Relaxed crystal structures

Ta6GeBi (F4132), relaxed in r2SCAN:
{"group": "F4_132", "cell": {"a": 10.507}, "sites": [["Ta", "48g", 0.125, 0.0086, 0.2414], ["Ge", "8a", 0, 0, 0], ["Bi", "8b", 0.5, 0.5, 0.5]]}

Ta6GeBi (P4/nmm), relaxed in r2SCAN:
{"group": "P4/nmm", "origin": 2, "cell": {"a": 3.413, "c": 26.644}, "sites": [["Ta", "2c", 0.25, 0.25, 0.0303], ["Ta", "2c", 0.75, 0.75, 0.088], ["Ge", "2c", 0.25, 0.25, 0.1408], ["Ta", "2c", 0.75, 0.75, 0.194], ["Ta", "2c", 0.25, 0.25, 0.2511], ["Ta", "2c", 0.75, 0.75, 0.3112], ["Ta", "2c", 0.25, 0.25, 0.3658], ["Bi", "2c", 0.75, 0.75, 0.4349]]}

Ta7Bi (P4/nmm), no spin, relaxed in r2SCAN:
{"group": "P4/nmm", "origin": 2, "cell": {"a": 3.36, "c": 28.072}, "sites": [["Ta", "2c", 0.25, 0.25, 0.0287], ["Ta", "2c", 0.75, 0.75, 0.0867], ["Ta", "2c", 0.25, 0.25, 0.1447], ["Ta", "2c", 0.75, 0.75, 0.2018], ["Ta", "2c", 0.25, 0.25, 0.2608], ["Ta", "2c", 0.75, 0.75, 0.318], ["Ta", "2c", 0.25, 0.25, 0.3704], ["Bi", "2c", 0.75, 0.75, 0.4386]]}

Ta6GeBi (P4/nmm), relaxed in r2SCAN:
{"group": "P4/nmm", "origin": 2, "cell": {"a": 3.372, "c": 138.923}, "sites": [["Ta", "2c", 0.25, 0.25, 0.0058], ["Ta", "2c", 0.75, 0.75, 0.0174], ["Ta", "2c", 0.25, 0.25, 0.029], ["Ta", "2c", 0.75, 0.75, 0.0406], ["Ta", "2c", 0.25, 0.25, 0.0522], ["Ta", "2c", 0.75, 0.75, 0.0638], ["Ta", "2c", 0.25, 0.25, 0.0754], ["Ta", "2c", 0.75, 0.75, 0.087], ["Ta", "2c", 0.25, 0.25, 0.0987], ["Ta", "2c", 0.75, 0.75, 0.1097], ["Ge", "2c", 0.25, 0.25, 0.12], ["Ta", "2c", 0.75, 0.75, 0.1301], ["Ta", "2c", 0.25, 0.25, 0.1413], ["Ta", "2c", 0.75, 0.75, 0.153], ["Ta", "2c", 0.25, 0.25, 0.1642], ["Ge", "2c", 0.75, 0.75, 0.1743], ["Ta", "2c", 0.25, 0.25, 0.1845], ["Ta", "2c", 0.75, 0.75, 0.1957], ["Ta", "2c", 0.25, 0.25, 0.2073], ["Ta", "2c", 0.75, 0.75, 0.2185], ["Ge", "2c", 0.25, 0.25, 0.2287], ["Ta", "2c", 0.75, 0.75, 0.2389], ["Ta", "2c", 0.25, 0.25, 0.2501], ["Ta", "2c", 0.75, 0.75, 0.2617], ["Ta", "2c", 0.25, 0.25, 0.2729], ["Ge", "2c", 0.75, 0.75, 0.2831], ["Ta", "2c", 0.25, 0.25, 0.2932], ["Ta", "2c", 0.75, 0.75, 0.3044], ["Ta", "2c", 0.25, 0.25, 0.3161], ["Ta", "2c", 0.75, 0.75, 0.3273], ["Ge", "2c", 0.25, 0.25, 0.3375], ["Ta", "2c", 0.75, 0.75, 0.3477], ["Ta", "2c", 0.25, 0.25, 0.3588], ["Ta", "2c", 0.75, 0.75, 0.3704], ["Ta", "2c", 0.25, 0.25, 0.3811], ["Bi", "2c", 0.75, 0.75, 0.3947], ["Bi", "2c", 0.25, 0.25, 0.4189], ["Bi", "2c", 0.25, 0.25, 0.4409], ["Bi", "2c", 0.25, 0.25, 0.4661], ["Bi", "2c", 0.25, 0.25, 0.488]]}

Ta6GeBi (Pmma), relaxed in r2SCAN:
{"group": "Pmma", "cell": {"a": 4.772, "b": 4.767, "c": 27.445}, "sites": [["Ta", "2e", 0.25, 0, 0.0291], ["Ta", "2f", 0.75, 0.5, 0.0271], ["Ge", "2e", 0.75, 0, 0.0859], ["Ta", "2f", 0.25, 0.5, 0.0856], ["Ta", "2e", 0.25, 0, 0.1443], ["Ta", "2f", 0.75, 0.5, 0.1423], ["Ta", "2e", 0.75, 0, 0.2002], ["Ta", "2f", 0.25, 0.5, 0.1986], ["Ta", "2e", 0.25, 0, 0.2571], ["Ge", "2f", 0.75, 0.5, 0.2575], ["Ta", "2e", 0.75, 0, 0.3152], ["Ta", "2f", 0.25, 0.5, 0.3157], ["Ta", "2e", 0.25, 0, 0.3678], ["Ta", "2f", 0.75, 0.5, 0.3681], ["Bi", "2e", 0.75, 0, 0.4372], ["Bi", "2f", 0.25, 0.5, 0.4372]]}

Ta6GeBi (P4/mmm), relaxed in r2SCAN:
{"group": "P4/mmm", "cell": {"a": 3.492, "c": 12.059}, "sites": [["Ge", "1a", 0, 0, 0], ["Ta", "2h", 0.5, 0.5, 0.118], ["Ta", "2g", 0, 0, 0.2402], ["Ta", "2h", 0.5, 0.5, 0.3608], ["Bi", "1b", 0, 0, 0.5]]}

Ta6GeBi (P4/nmm), relaxed in r2SCAN:
{"group": "P4/nmm", "origin": 2, "cell": {"a": 3.414, "c": 53.192}, "sites": [["Ta", "2c", 0.25, 0.25, 0.0151], ["Ta", "2c", 0.75, 0.75, 0.0425], ["Bi", "2c", 0.25, 0.25, 0.0766], ["Bi", "2c", 0.75, 0.75, 0.1416], ["Ta", "2c", 0.25, 0.25, 0.176], ["Ta", "2c", 0.75, 0.75, 0.2034], ["Ta", "2c", 0.25, 0.25, 0.2335], ["Ta", "2c", 0.75, 0.75, 0.2621], ["Ge", "2c", 0.25, 0.25, 0.2887], ["Ta", "2c", 0.75, 0.75, 0.3151], ["Ta", "2c", 0.25, 0.25, 0.344], ["Ta", "2c", 0.75, 0.75, 0.3743], ["Ta", "2c", 0.25, 0.25, 0.4032], ["Ge", "2c", 0.75, 0.75, 0.4296], ["Ta", "2c", 0.25, 0.25, 0.4561], ["Ta", "2c", 0.75, 0.75, 0.4849]]}

Ta6GeBi (I4/mmm), relaxed in r2SCAN:
{"group": "I4/mmm", "cell": {"a": 3.413, "c": 54.15}, "sites": [["Bi", "4e", 0, 0, 0.0361], ["Ta", "4e", 0, 0, 0.43], ["Ta", "4e", 0, 0, 0.0969], ["Ta", "4e", 0, 0, 0.3735], ["Ta", "4e", 0, 0, 0.1546], ["Ge", "4e", 0, 0, 0.3193], ["Ta", "4e", 0, 0, 0.2067], ["Ta", "4e", 0, 0, 0.2649]]}

Ta7Bi (F4132), no spin, relaxed in r2SCAN:
{"group": "F4_132", "cell": {"a": 10.658}, "sites": [["Ta", "48g", 0.125, 0.0065, 0.2435], ["Ta", "8a", 0, 0, 0], ["Bi", "8b", 0.5, 0.5, 0.5]]}

Ta7Ge (F4132), no spin, relaxed in r2SCAN:
{"group": "F4_132", "cell": {"a": 10.41}, "sites": [["Ta", "48g", 0.125, 0.0023, 0.2477], ["Ge", "8a", 0, 0, 0], ["Ta", "8b", 0.5, 0.5, 0.5]]}

Ta6GeBi (P-1), relaxed in r2SCAN:
{"group": "P-1", "cell": {"a": 3.423, "b": 7.111, "c": 38.578, "alpha": 91.85, "beta": 92.52, "gamma": 90}, "sites": [["Ta", "2i", 0.0511, 0.4531, 0.0974], ["Ta", "2i", 0.0945, 0.0131, 0.1852], ["Ta", "2i", 0.1152, 0.6065, 0.2272], ["Ta", "2i", 0.1349, 0.1955, 0.2672], ["Ta", "2i", 0.1782, 0.7208, 0.3546], ["Ta", "2i", 0.1971, 0.1323, 0.3929], ["Ta", "2i", 0.2176, 0.5494, 0.4344], ["Ta", "2i", 0.2354, 0.9488, 0.4706], ["Ta", "2i", 0.2545, 0.348, 0.5091], ["Ta", "2i", 0.274, 0.7569, 0.5486], ["Ta", "2i", 0.2935, 0.1574, 0.588], ["Ta", "2i", 0.3099, 0.5614, 0.6213], ["Ta", "2i", 0.335, 0.9667, 0.672], ["Ta", "2i", 0.3532, 0.4763, 0.7087], ["Ta", "2i", 0.3783, 0.0927, 0.7595], ["Ta", "2i", 0.3917, 0.6966, 0.7868], ["Ta", "2i", 0.4153, 0.3099, 0.8345], ["Ta", "2i", 0.4323, 0.81, 0.8689], ["Ge", "2i", 0.0849, 0.4021, 0.1659], ["Ge", "2i", 0.1458, 0.8198, 0.2891], ["Ge", "2i", 0.1666, 0.3321, 0.3313], ["Bi", "2i", 0.0571, 0.859, 0.11], ["Bi", "2i", 0.4713, 0.8158, 0.9469], ["Bi", "2i", 0.4775, 0.3862, 0.9621]]}
